Relaxed surfaces of AlCu3Be8 (R3m)

Miller indices refer to the conventional cell with roughly a = 4.2 Å, c = 20.9 Å. A slab's termination, or an adsorbate's site, needn't be the most stable one. Unless it was free, the lattice is the bulk crystal's, which may come from another functional.

A (0001) slab (2 Al, 16 Be and 6 Cu atoms), relaxed in r2SCAN with the first 8 atoms held:
24
Lattice="4.2659 0 0 -2.133 3.6944 0 0 0 26.709" pbc="T T F"
Al 2.133 1.231 11.825
Be 0 0 12.252
Cu 0 2.463 12.683
Be 1.06 0.612 14.026
Be 3.206 0.612 14.026
Be 2.133 2.471 14.026
Cu 0 2.463 15.295
Be 2.133 1.231 15.735
Be 2.133 0.038 7.086
Be 1.1 1.828 7.086
Be 3.166 1.828 7.086
Cu 0 0 8.293
Be 0 2.463 8.746
Cu 2.133 1.231 9.268
Be 0 1.226 10.468
Be -1.071 3.082 10.468
Be 1.071 3.082 10.468
Cu 0 0 16.181
Be -1.052 1.856 17.432
Be 1.052 1.856 17.432
Be 0 3.678 17.432
Al 0 0 18.971
Be 0 2.463 19.258
Cu 2.133 1.231 19.403

A (0001) slab (2 Al, 16 Be and 6 Cu atoms), relaxed in r2SCAN with the first 8 atoms held:
24
Lattice="4.2659 0 0 -2.133 3.6944 0 0 0 26.7019" pbc="T T F"
Be 0 0 10.979
Cu 0 2.463 11.418
Be 1.071 0.618 12.676
Be 3.195 0.618 12.676
Be 2.133 2.458 12.676
Al 0 2.463 14.026
Be 2.133 1.231 14.452
Cu 0 0 14.883
Al 0 0 7.067
Be 0 2.463 7.445
Cu 2.133 1.231 7.949
Be 0 1.244 9.247
Be -1.056 3.073 9.247
Be 1.056 3.073 9.247
Cu 2.133 1.231 10.567
Be 2.133 0.01 16.24
Be 1.075 1.842 16.24
Be 3.191 1.842 16.24
Cu 0 0 17.462
Be 0 2.463 17.964
Cu 2.133 1.231 18.398
Be 0 1.191 19.613
Be -1.101 3.099 19.613
Be 1.101 3.099 19.613

A (10-11) slab (3 Al, 24 Be and 9 Cu atoms), relaxed in r2SCAN with the first 14 atoms held:
36
Lattice="4.2659 0 0 -2.133 7.0638 0 0 0 24.372" pbc="T T F"
Be 2.133 5.785 10.026
Al 2.133 1.935 10.708
Be 0 0.608 10.948
Be -1.06 4.21 10.934
Be 1.06 4.21 10.934
Cu 0 6.432 11.162
Be 0 2.57 11.846
Cu 2.133 5.781 12.528
Be 0 4.53 12.742
Be 1.062 0.928 12.76
Be 3.204 0.928 12.76
Cu 2.133 3.209 12.984
Be 0 6.429 13.664
Al 0 2.579 14.346
Al 0 1.321 7.03
Be -1.036 3.614 7.321
Be 1.036 3.614 7.321
Be 0 6.849 7.304
Cu 2.133 5.812 7.668
Be 2.133 1.907 8.136
Cu 0 5.115 8.894
Be 1.07 0.294 9.106
Be 3.195 0.294 9.106
Be 2.133 3.905 9.075
Cu 0 2.55 9.379
Be 2.133 1.231 14.634
Be -1.075 4.877 14.591
Be 1.075 4.877 14.591
Cu 0 0.009 14.733
Be 2.133 3.233 15.522
Cu 0 6.484 16.202
Cu 0 3.87 16.406
Be 1.049 1.665 16.474
Be 3.217 1.665 16.474
Be 2.133 5.088 16.456
Be 2.133 7.041 17.1
